Relaxed structures: Pm-3m PrHg(110) on F-43m BeTe(110)

1 cell of PrHg(110) on 1 of BeTe(110), with [001] along [1-10]; the film is strained by +4.3% and +4.3% in the plane and −4.4% along its normal. The learned potential PET-MAD placed the film on the substrate, for up to three pairs of terminations. DFT then relaxed up to 6 Å on each side of the interface, with the rest of the substrate held and the rest of the film rigid, and the same atoms of each slab alone.

The interface (10 Be, 5 Hg, 5 Pr and 10 Te atoms), relaxed in r2SCAN+rVV10:
30
Lattice="3.9915 0 0 0 5.6448 0 0 0 44.8" pbc="T T F"
Te 0.005 1.301 6.979
Be 2.001 2.413 7.62
Be 0.002 0.013 9.061
Te 1.998 4.237 9.143
Te 0.002 1.399 11.108
Be 1.998 2.812 11.134
Be 0 0 13.104
Te 1.996 4.234 13.104
Te 0 1.411 15.1
Be 1.996 2.822 15.1
Be 0 0 17.096
Te 1.996 4.234 17.096
Te 0 1.411 19.091
Be 1.996 2.822 19.091
Be 0.003 0.003 21.11
Te 1.999 4.239 21.056
Be 2 2.801 22.996
Te 0.004 1.416 23.14
Te 1.994 4.253 24.943
Be 3.99 0.185 25.299
Pr 3.99 3.17 27.245
Hg 1.99 0.614 27.405
Hg 1.995 3.55 29.828
Pr 3.988 0.564 29.888
Hg 1.994 0.398 32.425
Pr 3.99 3.221 32.425
Pr 0.011 0.403 35.077
Hg 1.993 3.222 35.129
Hg 1.997 0.391 37.697
Pr 3.99 3.216 37.679

The strained slab of Pm-3m PrHg(110) alone (5 Hg and 5 Pr atoms), relaxed in r2SCAN+rVV10:
10
Lattice="3.9915 0 0 0 5.6448 0 0 0 24" pbc="T T F"
Hg 2.006 0.229 6.909
Pr 0.01 3.051 6.907
Pr 0.01 0.229 9.435
Hg 2.006 3.051 9.371
Hg 2.006 0.23 11.998
Pr 0.01 3.053 11.998
Pr 0.022 0.235 14.651
Hg 2.004 3.054 14.702
Hg 2.008 0.223 17.27
Pr 0.01 3.048 17.252
